Relaxed structures from a DFT study of an O vacancy in amorphous In-Ga-Zn oxide (In:Ga:Zn = 2:1:2)

They can include metastable forms and reference structures, such as a clean host or a free molecule. Learned potentials proposed many of the starting structures, and made any amorphous part.

A periodic cell (Ga14In28O90Zn28, charge +2), relaxed in HSE06:
160
Lattice="12.712 0 0 0 12.712 0 0 0 12.712" pbc="T T T"
Ga 1.865 4.275 0.011
In 12.632 12.267 0.083
O 8.036 7.472 0.173
In 9.008 5.633 0.295
O 8.037 1.898 0.588
O 10.548 0.412 0.654
O 10.034 3.552 0.725
Zn 11.896 3.849 0.741
O 0.37 5.557 0.692
Zn 3.623 6.355 0.83
O 5.291 2.074 1.032
In 1.218 8.777 1.026
O 9.724 9.889 0.955
O 7.425 11.773 0.98
Zn 6.444 8.104 1.13
Zn 3.688 11.355 1.409
O 5.386 6.549 1.471
O 2.755 4.74 1.634
O 10.356 6.659 1.619
Ga 10.654 8.481 1.612
Zn 6.513 0.626 1.699
O 7.434 4.549 1.673
O 0.266 0.407 1.931
Zn 3.795 3.072 1.933
O 2.591 10.045 2.228
Zn 8.321 10.452 2.19
In 8.762 2.976 2.374
O 12.654 3.41 2.52
O 12.243 9.06 2.532
O 1.751 7.359 2.568
In 11.09 0.11 2.717
Ga 6.166 5.512 2.743
O 6.78 9.319 2.731
O 4.965 12.051 2.7
O 2.771 1.73 2.843
Ga 1 1.903 2.77
In 1.056 5.297 2.808
O 9.518 11.606 3.249
O 7.286 1.659 3.318
O 5.118 4.028 3.343
Zn 10.428 6.245 3.545
In 3.337 8.379 3.533
O 9.726 8.581 3.55
Ga 5.775 10.672 3.627
O 10.012 1.588 3.708
O 9.668 4.382 3.675
Zn 1.405 10.7 3.677
Zn 3.668 0.4 3.929
Ga 0.236 7.979 3.873
O 12.33 6.282 3.966
O 7.212 6.338 4.078
O 4.525 6.833 4.085
Zn 7.909 8.249 4.104
O 12.28 11.535 4.158
Ga 5.951 2.594 4.251
O 2.074 4.512 4.438
O 0.25 1.689 4.493
In 10.649 10.189 4.519
In 8.431 0.243 4.591
In 11.126 3.131 4.58
Zn 3.83 5.07 4.605
O 4.462 9.816 4.562
O 1.646 8.938 4.68
O 7.014 11.41 4.703
O 2.264 12.061 4.788
O 4.883 1.369 5.03
Ga 0.636 0.043 5.212
In 8.316 4.972 5.369
O 6.799 3.536 5.549
O 11.952 8.706 5.562
Zn 1.439 3.339 5.669
O 10.023 6.239 5.684
In 5.763 7.11 5.771
O 9.568 11.357 5.888
O 7.271 8.689 5.963
O 12.237 3.659 6.215
O 9.549 3.457 6.253
O 4.497 5.383 6.426
O 7.692 0.651 6.535
Zn 1.059 8.683 6.529
In 3.917 10.157 6.534
Zn 5.71 0.627 6.61
Ga 10.884 7.593 6.555
In 7.495 10.766 6.634
O 12.639 0.014 6.867
O 7.249 5.953 6.993
O 4.522 8.217 7.043
Zn 10.657 12.349 7.052
O 1.755 2.251 7.159
In 5.796 4.01 7.31
O 5.409 11.419 7.258
Zn 8.639 2.149 7.408
In 10.736 4.737 7.377
O 9.703 8.66 7.439
O 2.022 10.157 7.398
Zn 8.011 7.666 7.589
O 4.87 2.081 7.836
In 12.455 2.133 7.804
O 1.655 7.38 7.774
O 10.415 1.356 8.001
In 3.688 6.572 8.05
O 11.565 6.615 7.978
Ga 3.098 1.634 8.21
O 8.276 10.7 8.544
In 0.893 11.708 8.485
O 2.854 12.558 8.469
O 7.358 3.12 8.581
O 11.129 11.328 8.656
O 2.582 4.976 8.845
In 0.669 5.779 8.758
Ga 9.961 9.914 8.776
O 12.191 3.987 8.888
O 9.594 5.048 9.108
O 5.436 5.145 9.125
Zn 2.26 9.029 9.103
Zn 4.511 11.731 9.168
O 0.127 0.849 9.489
Zn 6.168 1.872 9.478
In 7.552 5.11 9.555
O 8.02 7.301 9.573
Zn 10.196 6.92 9.724
O 3.524 7.687 9.847
In 10.766 0.387 9.917
O 0.748 10.095 9.897
Zn 7.628 11.937 9.886
O 5.913 0.056 9.997
O 2.98 2.253 9.973
In 3.944 4.138 10.203
O 10.567 8.858 10.187
O 3.584 10.352 10.189
Zn 10.872 4.068 10.412
O 0.487 6.683 10.622
O 8.955 0.311 10.957
In 1.175 1.958 10.961
O 10.746 2.252 11.013
O 5.383 2.782 11.087
Zn 2.314 6.852 11.079
Ga 12.066 9.667 11.132
In 7.676 8.512 11.192
Zn 2.213 11.103 11.249
Zn 4.19 8.835 11.291
O 7.838 10.531 11.267
O 11.272 11.377 11.447
O 10.604 5.8 11.474
O 7.76 4.662 11.569
O 1.625 0.147 11.798
O 3.163 5.236 11.777
O 0.337 3.573 11.851
In 4.135 1.307 12.057
Ga 12.153 6.53 12.13
O 5.811 9.087 12.226
Zn 6.155 11.064 12.346
Ga 9.648 1.846 12.4
In 9.302 11.523 12.447
O 4.398 12.009 12.499
O 12.027 8.325 12.597
O 0.864 10.417 12.55
O 2.633 2.552 12.706
In 6.643 3.36 12.697
O 2.852 7.96 12.651

A periodic cell (Ga14In28O90Zn28, charge +2), relaxed in r2SCAN:
160
Lattice="12.712 0 0 0 12.712 0 0 0 12.712" pbc="T T T"
O 2.556 2.579 0.05
Ga 1.85 4.317 0.018
In 0.12 12.245 0.055
O 8.068 7.453 0.186
O 1.495 10.697 0.21
In 9.015 5.604 0.307
O 10.563 0.408 0.645
O 8.037 1.881 0.569
O 10.046 3.556 0.719
O 0.371 5.591 0.72
Zn 11.897 3.888 0.767
Zn 3.652 6.353 0.82
O 5.249 2.027 1.007
In 1.289 8.815 1.047
O 9.691 9.832 0.967
O 7.419 11.766 0.983
Zn 6.468 8.098 1.119
Zn 3.542 11.268 1.332
O 5.425 6.524 1.416
O 2.773 4.761 1.647
O 10.424 6.653 1.61
Zn 6.46 0.593 1.682
O 7.432 4.529 1.68
Ga 10.59 8.483 1.761
O 0.31 0.459 1.892
Zn 3.792 3.069 1.908
Zn 8.3 10.468 2.204
In 8.758 2.944 2.366
O 2.698 9.934 2.393
O 12.25 9.05 2.549
O 12.64 3.418 2.559
O 1.748 7.345 2.597
O 4.903 12.006 2.629
In 11.147 0.09 2.686
O 6.787 9.289 2.713
Ga 1.03 1.922 2.784
In 1.071 5.3 2.831
Ga 6.157 5.519 2.751
O 2.799 1.746 2.888
O 9.58 11.565 3.232
O 7.279 1.615 3.294
O 5.125 3.995 3.321
Zn 10.456 6.206 3.55
In 3.395 8.296 3.578
O 9.743 8.541 3.585
Ga 5.751 10.658 3.575
O 10.033 1.565 3.684
O 9.686 4.367 3.655
Zn 1.479 10.643 3.75
Zn 3.687 0.35 3.892
Ga 0.278 7.963 3.889
O 12.339 6.271 4.013
O 4.604 6.73 4.029
O 7.253 6.329 4.069
Zn 7.902 8.245 4.097
Ga 5.95 2.56 4.229
O 12.368 11.512 4.151
O 0.283 1.65 4.505
In 11.171 3.117 4.548
O 2.086 4.504 4.462
In 10.701 10.182 4.533
In 8.463 0.227 4.568
Zn 3.865 4.992 4.599
O 4.56 9.731 4.602
O 7.046 11.38 4.617
O 1.7 8.878 4.755
O 2.35 12.002 4.879
O 4.876 1.34 5.015
Ga 0.701 0.014 5.244
In 8.331 4.938 5.351
O 6.811 3.492 5.535
O 11.973 8.695 5.573
Zn 1.493 3.323 5.695
O 10.046 6.195 5.694
In 5.774 7.107 5.768
O 9.583 11.346 5.888
O 7.288 8.669 5.961
O 9.563 3.405 6.237
O 12.27 3.65 6.212
O 4.515 5.365 6.406
O 7.682 0.603 6.524
In 3.853 10.186 6.499
Zn 5.7 0.629 6.601
Ga 10.902 7.561 6.551
Zn 1.044 8.652 6.576
In 7.465 10.771 6.595
O 12.656 12.671 6.886
O 7.273 5.919 6.998
O 4.481 8.213 7.008
O 1.772 2.179 7.136
Zn 10.686 12.302 7.06
O 5.4 11.421 7.215
In 5.812 3.988 7.303
Zn 8.637 2.104 7.389
In 10.742 4.693 7.381
O 9.707 8.654 7.388
O 1.986 10.14 7.444
Zn 8.03 7.641 7.571
O 4.882 2.06 7.843
In 12.454 2.09 7.762
O 1.654 7.376 7.826
O 10.409 1.314 7.985
In 3.7 6.555 8.04
O 11.559 6.595 8.002
Ga 3.113 1.616 8.227
O 8.238 10.68 8.527
O 2.899 12.534 8.489
O 7.373 3.084 8.574
In 0.934 11.69 8.561
Ga 9.912 9.898 8.731
O 11.13 11.281 8.703
O 2.597 4.918 8.782
In 0.683 5.736 8.76
O 12.225 3.93 8.904
O 9.627 4.982 9.138
O 5.449 5.15 9.111
Zn 2.297 9.013 9.14
Zn 4.583 11.697 9.117
O 0.121 0.829 9.477
Zn 6.189 1.846 9.487
In 7.569 5.085 9.55
O 8.057 7.275 9.552
Zn 10.197 6.864 9.708
In 10.778 0.382 9.917
O 3.551 7.637 9.864
Zn 7.658 11.924 9.895
O 5.944 0.031 9.997
O 2.953 2.271 9.978
O 0.813 10.072 10.013
O 3.678 10.293 10.113
In 3.953 4.146 10.195
O 10.493 8.825 10.16
Zn 10.944 4.075 10.462
O 0.487 6.652 10.62
In 1.097 2.041 10.916
O 8.99 0.285 10.966
O 10.793 2.241 11.023
Ga 12.004 9.596 10.988
O 5.357 2.754 11.074
Zn 2.292 6.885 11.101
In 7.758 8.505 11.191
Zn 4.267 8.782 11.263
O 7.899 10.533 11.277
Zn 2.522 11.174 11.317
O 10.623 5.84 11.489
O 11.407 11.305 11.539
O 7.767 4.631 11.568
O 1.748 0.23 11.651
O 0.292 3.664 11.826
O 3.156 5.249 11.769
In 4.017 1.292 12.025
Ga 12.168 6.59 12.156
O 5.859 9.086 12.213
Zn 6.162 11.062 12.337
Ga 9.665 1.838 12.4
O 4.36 11.956 12.447
O 12.226 8.441 12.502
In 9.363 11.509 12.482
In 6.616 3.337 12.694
O 2.904 7.96 12.655

A periodic cell (Ga14In28O90Zn28, charge +2), relaxed in HSE06:
160
Lattice="12.712 0 0 0 12.712 0 0 0 12.712" pbc="T T T"
O 2.563 2.564 0.016
Ga 1.85 4.3 0.008
In 0.154 12.204 0.07
O 8.043 7.442 0.178
O 1.563 10.697 0.232
In 9.021 5.616 0.304
O 10.523 0.399 0.647
O 8.033 1.894 0.562
O 10.04 3.558 0.726
O 0.374 5.584 0.698
Zn 11.897 3.883 0.755
Zn 3.652 6.338 0.819
O 5.263 2.057 1.024
In 1.309 8.803 1.038
O 9.691 9.833 0.981
O 7.419 11.777 0.972
Zn 6.454 8.098 1.124
Zn 3.53 11.269 1.339
O 5.407 6.536 1.466
O 2.766 4.744 1.631
O 10.368 6.666 1.65
Zn 6.466 0.6 1.689
O 7.431 4.527 1.678
Ga 10.552 8.488 1.821
O 0.263 0.454 1.881
Zn 3.791 3.076 1.944
Zn 8.29 10.486 2.2
In 8.754 2.946 2.357
O 2.704 9.908 2.4
O 12.662 3.42 2.528
O 12.252 9.021 2.515
O 1.758 7.333 2.589
O 4.892 11.996 2.636
In 11.107 0.084 2.668
O 6.775 9.305 2.72
Ga 1.003 1.909 2.767
In 1.08 5.29 2.82
Ga 6.17 5.506 2.754
O 2.771 1.73 2.854
O 7.284 1.629 3.299
O 5.13 4.003 3.34
O 9.554 11.579 3.253
Zn 10.475 6.144 3.551
In 3.38 8.294 3.595
O 9.719 8.605 3.606
Ga 5.733 10.658 3.594
O 10.02 1.553 3.686
O 9.672 4.33 3.673
Zn 1.485 10.635 3.759
Zn 3.675 0.367 3.892
Ga 0.271 7.956 3.864
O 12.353 6.263 3.994
O 7.246 6.323 4.075
O 4.584 6.755 4.083
Zn 7.884 8.25 4.103
O 12.33 11.51 4.138
Ga 5.961 2.57 4.242
O 2.094 4.488 4.445
O 0.255 1.657 4.492
In 8.444 0.224 4.57
In 11.123 3.082 4.584
Zn 3.859 5.009 4.626
O 4.528 9.746 4.615
In 10.685 10.204 4.561
O 7.026 11.386 4.638
O 1.676 8.865 4.74
O 2.299 12.042 4.829
O 4.885 1.343 5.005
Ga 0.655 0.013 5.22
In 8.326 4.947 5.363
O 6.808 3.511 5.546
O 11.96 8.698 5.566
Zn 1.45 3.299 5.652
O 10.044 6.194 5.669
In 5.784 7.086 5.785
O 9.575 11.35 5.908
O 7.274 8.671 5.969
O 12.246 3.629 6.206
O 9.555 3.427 6.253
O 4.522 5.36 6.434
O 7.689 0.624 6.51
Ga 10.896 7.556 6.531
In 3.913 10.134 6.542
Zn 5.707 0.627 6.593
Zn 1.044 8.67 6.568
In 7.468 10.761 6.595
O 12.663 12.66 6.886
O 7.275 5.928 6.996
O 4.529 8.192 7.045
O 1.766 2.196 7.132
Zn 10.687 12.308 7.08
O 5.415 11.414 7.219
In 5.822 3.992 7.318
Zn 8.639 2.114 7.397
In 10.744 4.698 7.385
O 9.712 8.631 7.401
O 2.027 10.147 7.426
Zn 8.016 7.653 7.59
O 4.888 2.068 7.836
In 12.466 2.101 7.772
O 1.662 7.375 7.8
O 10.426 1.334 7.983
In 3.692 6.556 8.042
O 11.574 6.581 7.96
Ga 3.115 1.638 8.211
O 8.223 10.641 8.517
In 0.971 11.715 8.544
O 2.91 12.56 8.493
O 7.378 3.094 8.586
In 0.691 5.739 8.73
Ga 9.909 9.894 8.729
O 11.09 11.301 8.729
O 2.604 4.94 8.795
O 12.22 3.946 8.882
O 9.627 5.009 9.133
O 5.467 5.129 9.13
Zn 2.302 9.028 9.131
Zn 4.596 11.716 9.118
O 0.125 0.844 9.473
Zn 6.179 1.855 9.492
In 7.577 5.084 9.564
O 8.042 7.277 9.571
Zn 10.199 6.876 9.71
O 3.543 7.646 9.85
In 10.786 0.412 9.911
Zn 7.679 11.896 9.895
O 5.979 0.029 9.977
O 2.957 2.293 9.954
O 0.816 10.104 9.97
O 10.531 8.825 10.135
O 3.692 10.304 10.112
In 3.958 4.145 10.192
Zn 10.947 4.084 10.452
O 0.509 6.613 10.591
In 1.136 2.029 10.916
O 9.019 0.246 10.957
O 10.745 2.257 11.013
Ga 12.029 9.603 10.964
O 5.359 2.755 11.091
Zn 2.311 6.856 11.087
In 7.72 8.493 11.199
Zn 4.251 8.782 11.263
O 7.916 10.505 11.283
Zn 2.559 11.204 11.317
O 10.634 5.852 11.501
O 1.721 0.218 11.645
O 7.765 4.646 11.577
O 11.44 11.282 11.583
O 0.302 3.629 11.824
O 3.165 5.226 11.767
In 4.056 1.315 12.069
Ga 12.201 6.593 12.123
O 5.85 9.088 12.21
Zn 6.17 11.062 12.34
Ga 9.662 1.829 12.408
O 12.307 8.436 12.444
In 9.384 11.484 12.468
O 4.366 11.988 12.454
O 2.906 7.938 12.643
In 6.631 3.344 12.693

A periodic cell (Ga14In28O90Zn28, charge +2), relaxed in r2SCAN:
160
Lattice="12.712 0 0 0 12.712 0 0 0 12.712" pbc="T T T"
O 2.346 2.61 0.01
In 6.483 3.449 0.037
O 7.961 7.565 0.243
In 8.893 5.714 0.347
In 0.515 11.957 0.34
O 7.858 1.964 0.608
O 10.244 0.52 0.734
O 0.351 5.553 0.674
O 9.968 3.617 0.826
Zn 3.617 6.392 0.774
Zn 11.833 3.906 0.869
In 1.273 8.854 0.892
O 9.687 9.798 0.942
O 7.414 11.784 0.953
O 5.135 2.12 1.081
Zn 6.208 8.315 1.076
O 5.395 6.549 1.357
Zn 3.763 11.195 1.402
O 2.743 4.79 1.609
O 10.42 6.627 1.591
Ga 10.701 8.458 1.625
Zn 6.412 0.628 1.73
O 0.095 0.689 1.735
O 7.362 4.609 1.727
O 1.847 10.833 1.75
O 4.569 9.498 1.933
Zn 3.759 3.176 2.075
Zn 8.321 10.455 2.206
In 8.63 3.043 2.479
O 1.837 7.46 2.451
O 12.283 9.125 2.462
O 12.617 3.506 2.621
In 11.056 0.172 2.696
O 4.947 12.157 2.68
Ga 0.96 1.968 2.789
In 1.104 5.364 2.82
Ga 6.073 5.636 2.791
O 6.989 9.229 2.765
O 2.725 1.768 2.861
O 9.546 11.573 3.227
O 7.205 1.659 3.335
O 5.099 4.042 3.378
In 3.555 8.357 3.372
Ga 5.702 10.539 3.382
Zn 10.481 6.3 3.576
O 9.882 8.469 3.581
Zn 1.413 10.794 3.623
O 9.936 1.617 3.719
O 9.683 4.436 3.695
Ga 0.339 8.075 3.789
Zn 3.671 0.407 3.91
O 12.407 6.385 3.937
O 4.638 6.721 4.016
O 7.26 6.316 4.116
Zn 8.026 8.181 4.061
O 12.259 11.601 4.12
Ga 5.907 2.612 4.3
O 0.169 1.668 4.485
O 2.086 4.514 4.452
O 1.779 9.035 4.53
In 10.693 10.182 4.52
O 6.941 11.394 4.549
In 8.381 0.218 4.557
In 11.126 3.144 4.588
O 4.565 9.748 4.611
Zn 3.844 5.04 4.663
O 2.253 12.105 4.81
O 4.8 1.427 5.095
Ga 0.609 0.049 5.249
In 8.362 4.974 5.409
O 12.061 8.72 5.544
O 6.831 3.519 5.577
Zn 1.455 3.37 5.707
O 10.133 6.198 5.724
In 5.842 7.09 5.762
O 7.378 8.602 5.918
O 9.536 11.322 5.885
O 12.262 3.67 6.244
O 9.565 3.41 6.273
O 4.562 5.377 6.425
Zn 1.166 8.711 6.418
In 7.446 10.674 6.449
O 7.693 0.622 6.547
In 3.995 10.122 6.516
Zn 5.713 0.648 6.604
Ga 11.017 7.57 6.559
O 12.575 12.626 6.911
O 1.732 2.139 7.086
O 7.327 5.924 7.082
O 4.63 8.191 7.068
Zn 10.546 12.346 7.101
O 5.463 11.443 7.241
O 2.107 10.155 7.33
Zn 8.639 2.126 7.444
In 5.84 4 7.353
In 10.737 4.695 7.434
O 9.814 8.637 7.402
Zn 8.071 7.697 7.622
O 1.667 7.364 7.681
In 12.444 2.094 7.805
O 4.873 2.081 7.9
In 3.707 6.566 8.017
O 10.423 1.346 8.071
O 11.568 6.588 8.055
Ga 3.082 1.69 8.223
O 8.011 10.222 8.432
In 1.03 11.686 8.444
O 2.91 12.601 8.486
O 7.365 3.083 8.637
O 2.585 4.919 8.715
In 0.69 5.754 8.744
Ga 9.829 9.805 8.812
O 10.667 11.405 8.809
O 12.216 3.908 8.947
Zn 2.16 8.995 9.057
Zn 4.555 11.742 9.066
O 9.628 4.926 9.188
O 5.432 5.153 9.156
O 0.432 9.935 9.446
O 0.163 0.8 9.531
Zn 6.152 1.87 9.547
In 7.574 5.136 9.581
O 8.151 7.307 9.61
Zn 7.323 11.517 9.553
Zn 10.214 6.838 9.746
O 3.457 7.664 9.808
O 6.005 0.001 9.98
In 10.883 0.337 10.028
O 2.846 2.317 9.962
O 3.643 10.284 9.974
In 3.895 4.148 10.185
O 10.439 8.869 10.315
Zn 10.94 3.975 10.513
O 0.431 6.647 10.625
O 10.186 2.075 10.928
In 1.094 1.956 11.037
Ga 12.105 9.724 11.019
O 5.263 2.728 11.125
Zn 2.236 6.941 11.09
Zn 4.353 8.784 11.113
O 8.197 10.788 11.134
In 8.024 8.646 11.248
Zn 2.729 11.227 11.289
O 10.543 5.791 11.52
O 7.678 4.691 11.615
O 11.439 11.509 11.626
O 3.029 5.249 11.723
O 1.92 0.177 11.82
O 12.7 3.519 11.817
O 6.008 9.235 11.914
O 1.073 10.233 11.99
Ga 12.077 6.564 12.147
In 3.936 1.333 12.189
Zn 6.198 11.158 12.281
O 4.388 11.97 12.405
Ga 9.554 2.031 12.624
O 2.943 8.01 12.567
O 12.043 8.373 12.585
In 9.438 11.531 12.608
Ga 1.727 4.348 12.706

A periodic cell (Ga14In28O90Zn28, charge +2), relaxed in HSE06:
160
Lattice="12.712 0 0 0 12.712 0 0 0 12.712" pbc="T T T"
In 6.499 3.437 0.037
O 7.936 7.569 0.244
In 8.887 5.731 0.346
In 0.505 11.948 0.333
O 7.866 1.967 0.609
O 10.215 0.469 0.713
O 0.357 5.549 0.658
O 9.977 3.585 0.831
Zn 3.6 6.397 0.793
Zn 11.839 3.903 0.851
In 1.267 8.843 0.89
O 7.419 11.785 0.918
O 9.729 9.829 0.991
O 5.149 2.138 1.098
Zn 6.18 8.322 1.114
O 5.374 6.556 1.399
Zn 3.753 11.19 1.428
O 2.736 4.778 1.602
O 10.378 6.635 1.606
Ga 10.714 8.453 1.629
Zn 6.425 0.626 1.741
O 0.061 0.652 1.741
O 7.362 4.606 1.721
O 1.829 10.825 1.731
O 4.552 9.492 1.963
Zn 3.758 3.181 2.106
Zn 8.32 10.477 2.196
O 1.858 7.451 2.445
In 8.632 3.049 2.469
O 12.3 9.103 2.452
O 12.643 3.5 2.588
In 11.01 0.155 2.674
O 4.952 12.153 2.688
O 2.704 1.758 2.834
Ga 0.938 1.947 2.766
In 1.111 5.35 2.814
Ga 6.078 5.623 2.797
O 6.985 9.261 2.774
O 7.216 1.675 3.343
O 9.511 11.591 3.263
O 5.101 4.048 3.399
In 3.55 8.355 3.397
Ga 5.693 10.545 3.41
Zn 10.486 6.281 3.577
O 9.882 8.493 3.59
Zn 1.382 10.789 3.605
O 9.933 1.607 3.713
O 9.673 4.413 3.705
Ga 0.337 8.062 3.783
Zn 3.658 0.42 3.912
O 12.415 6.376 3.912
Zn 8.022 8.182 4.049
O 7.26 6.311 4.113
O 4.632 6.737 4.059
O 12.217 11.599 4.108
Ga 5.919 2.62 4.314
O 2.094 4.514 4.445
O 0.161 1.681 4.478
O 1.765 9.029 4.513
In 10.673 10.187 4.534
In 8.366 0.222 4.567
In 11.085 3.121 4.61
O 4.535 9.768 4.622
O 6.925 11.405 4.584
Zn 3.841 5.054 4.696
O 2.204 12.127 4.76
O 4.815 1.422 5.086
Ga 0.567 0.045 5.223
In 8.36 4.983 5.413
O 12.057 8.717 5.54
Zn 1.408 3.329 5.642
O 6.825 3.541 5.588
O 10.13 6.198 5.708
In 5.856 7.067 5.775
O 7.37 8.595 5.906
O 9.534 11.303 5.909
O 12.239 3.652 6.231
O 9.558 3.435 6.287
Zn 1.174 8.734 6.404
In 7.464 10.648 6.447
O 7.714 0.651 6.537
O 4.566 5.374 6.459
Ga 11.012 7.568 6.546
In 4.054 10.089 6.548
Zn 5.731 0.636 6.593
O 12.578 12.607 6.903
O 1.731 2.155 7.078
O 7.33 5.934 7.074
O 4.671 8.174 7.089
Zn 10.544 12.344 7.123
O 2.153 10.166 7.307
O 5.488 11.433 7.251
In 5.856 4.006 7.371
In 10.744 4.701 7.433
O 9.819 8.616 7.419
Zn 8.655 2.137 7.458
Zn 8.062 7.708 7.632
O 1.674 7.377 7.663
In 12.46 2.112 7.806
O 4.891 2.091 7.893
In 3.697 6.582 8.016
O 11.589 6.573 8.016
O 10.459 1.367 8.064
Ga 3.095 1.719 8.198
O 7.982 10.149 8.424
In 1.091 11.719 8.395
O 2.942 12.632 8.473
O 7.376 3.085 8.656
In 0.696 5.771 8.729
O 2.594 4.967 8.755
Ga 9.813 9.786 8.829
O 12.222 3.927 8.927
O 10.513 11.449 8.85
Zn 2.159 9.019 9.039
Zn 4.575 11.762 9.072
O 9.637 4.95 9.184
O 5.461 5.128 9.182
O 0.459 10.017 9.423
O 0.184 0.816 9.513
Zn 6.148 1.866 9.557
In 7.593 5.116 9.601
O 8.145 7.297 9.63
Zn 7.362 11.477 9.555
Zn 10.228 6.85 9.758
O 3.444 7.689 9.794
O 2.846 2.353 9.924
In 10.919 0.357 10.022
O 3.64 10.318 9.982
O 6.056 12.695 9.973
In 3.909 4.15 10.192
O 10.533 8.853 10.269
Zn 10.955 3.976 10.506
O 0.441 6.651 10.608
O 10.202 2.065 10.938
In 1.129 1.961 11.015
Ga 12.129 9.743 10.988
O 5.26 2.714 11.143
Zn 2.258 6.907 11.072
Zn 4.298 8.806 11.128
O 8.224 10.698 11.114
In 7.896 8.601 11.237
Zn 2.702 11.246 11.287
O 10.554 5.784 11.535
O 7.675 4.701 11.632
O 11.448 11.514 11.608
O 3.045 5.236 11.729
O 1.888 0.185 11.826
O 0.023 3.507 11.807
O 5.96 9.245 11.931
O 1.06 10.225 11.988
Ga 12.097 6.565 12.129
In 3.949 1.343 12.239
Zn 6.163 11.164 12.299
O 4.363 11.992 12.425
Ga 9.562 2.006 12.629
O 2.921 8.001 12.561
O 12.053 8.358 12.593
In 9.449 11.476 12.564
O 2.369 2.61 12.691
Ga 1.734 4.339 12.701

A periodic cell (Ga14In28O90Zn28, charge +2), relaxed in r2SCAN:
160
Lattice="12.712 0 0 0 12.712 0 0 0 12.712" pbc="T T T"
O 2.353 2.617 0.021
In 6.49 3.455 0.048
Ga 1.734 4.354 0.005
O 7.968 7.571 0.254
In 8.899 5.72 0.358
In 0.522 11.963 0.351
O 7.865 1.971 0.619
O 10.251 0.527 0.745
O 0.358 5.56 0.685
O 9.974 3.624 0.837
Zn 3.624 6.398 0.784
Zn 11.84 3.912 0.88
In 1.28 8.861 0.903
O 9.694 9.804 0.952
O 7.421 11.79 0.964
O 5.141 2.127 1.092
Zn 6.215 8.322 1.087
O 5.402 6.555 1.368
Zn 3.77 11.201 1.412
O 2.75 4.797 1.62
O 10.427 6.633 1.601
Ga 10.708 8.464 1.636
Zn 6.418 0.634 1.741
O 0.102 0.695 1.745
O 7.369 4.616 1.738
O 1.853 10.84 1.76
O 4.576 9.504 1.944
Zn 3.765 3.183 2.085
Zn 8.328 10.461 2.216
In 8.637 3.049 2.49
O 1.844 7.466 2.462
O 12.289 9.132 2.473
O 12.624 3.513 2.632
In 11.063 0.178 2.707
O 4.954 12.163 2.691
Ga 0.967 1.974 2.799
In 1.11 5.37 2.83
Ga 6.08 5.643 2.801
O 6.996 9.235 2.776
O 2.732 1.774 2.872
O 9.553 11.58 3.238
O 7.212 1.666 3.346
O 5.106 4.049 3.389
In 3.562 8.363 3.383
Ga 5.709 10.545 3.393
Zn 10.488 6.306 3.587
O 9.889 8.475 3.591
Zn 1.419 10.801 3.634
O 9.943 1.623 3.729
O 9.69 4.442 3.706
Ga 0.346 8.081 3.8
Zn 3.678 0.413 3.92
O 12.414 6.392 3.948
O 4.645 6.727 4.026
O 7.267 6.323 4.127
Zn 8.033 8.187 4.072
O 12.266 11.607 4.131
Ga 5.914 2.618 4.311
O 0.177 1.675 4.496
O 2.093 4.52 4.462
O 1.786 9.041 4.541
In 10.7 10.189 4.531
In 8.388 0.225 4.568
In 11.133 3.151 4.599
O 4.572 9.754 4.622
O 6.948 11.4 4.56
Zn 3.85 5.046 4.674
O 2.26 12.111 4.821
O 4.807 1.433 5.105
Ga 0.616 0.055 5.26
In 8.369 4.981 5.419
O 6.838 3.526 5.588
O 12.067 8.726 5.555
Zn 1.462 3.377 5.718
O 10.139 6.205 5.735
In 5.849 7.097 5.773
O 7.385 8.608 5.929
O 9.543 11.328 5.896
O 9.572 3.417 6.284
O 12.269 3.676 6.255
O 4.569 5.383 6.436
Zn 1.173 8.717 6.429
In 4.002 10.129 6.526
In 7.453 10.681 6.459
O 7.7 0.628 6.558
Zn 5.719 0.654 6.614
Ga 11.023 7.577 6.57
O 12.582 12.633 6.922
O 1.739 2.145 7.097
O 7.334 5.93 7.093
O 4.637 8.198 7.079
Zn 10.553 12.353 7.112
O 2.114 10.162 7.34
O 5.47 11.45 7.251
In 5.847 4.006 7.364
In 10.744 4.701 7.445
O 9.821 8.643 7.412
Zn 8.646 2.133 7.455
Zn 8.078 7.703 7.633
O 1.674 7.37 7.691
In 12.451 2.101 7.816
O 4.88 2.088 7.911
In 3.714 6.572 8.028
O 10.43 1.353 8.081
O 11.575 6.595 8.066
Ga 3.089 1.696 8.234
O 8.018 10.229 8.443
In 1.037 11.692 8.455
O 2.917 12.607 8.497
O 7.372 3.09 8.648
O 2.592 4.926 8.726
In 0.697 5.76 8.754
Ga 9.836 9.811 8.823
O 10.674 11.411 8.82
O 12.223 3.915 8.958
Zn 2.167 9.001 9.068
Zn 4.561 11.748 9.076
O 9.635 4.933 9.199
O 5.439 5.159 9.167
O 0.17 0.807 9.542
O 0.439 9.942 9.457
Zn 6.158 1.877 9.558
In 7.581 5.143 9.592
O 8.158 7.314 9.621
Zn 7.33 11.523 9.564
Zn 10.221 6.844 9.757
O 3.464 7.67 9.819
O 6.011 0.007 9.991
In 10.889 0.344 10.039
O 2.853 2.323 9.973
O 3.65 10.291 9.985
In 3.902 4.155 10.195
O 10.445 8.875 10.326
Zn 10.947 3.981 10.523
O 0.438 6.654 10.636
O 10.193 2.081 10.939
In 1.101 1.963 11.048
Ga 12.112 9.73 11.03
O 5.27 2.735 11.135
Zn 2.243 6.947 11.101
Zn 4.36 8.79 11.123
O 8.204 10.795 11.145
In 8.031 8.652 11.259
Zn 2.736 11.233 11.3
O 10.55 5.797 11.531
O 7.685 4.698 11.626
O 11.446 11.515 11.637
O 3.036 5.255 11.733
O 1.927 0.183 11.83
O 12.707 3.526 11.828
O 6.015 9.242 11.925
O 1.08 10.239 12.001
In 3.942 1.34 12.2
Ga 12.084 6.571 12.157
Zn 6.205 11.164 12.291
O 4.395 11.977 12.416
Ga 9.561 2.038 12.635
O 2.95 8.016 12.578
O 12.05 8.38 12.596
In 9.445 11.537 12.619
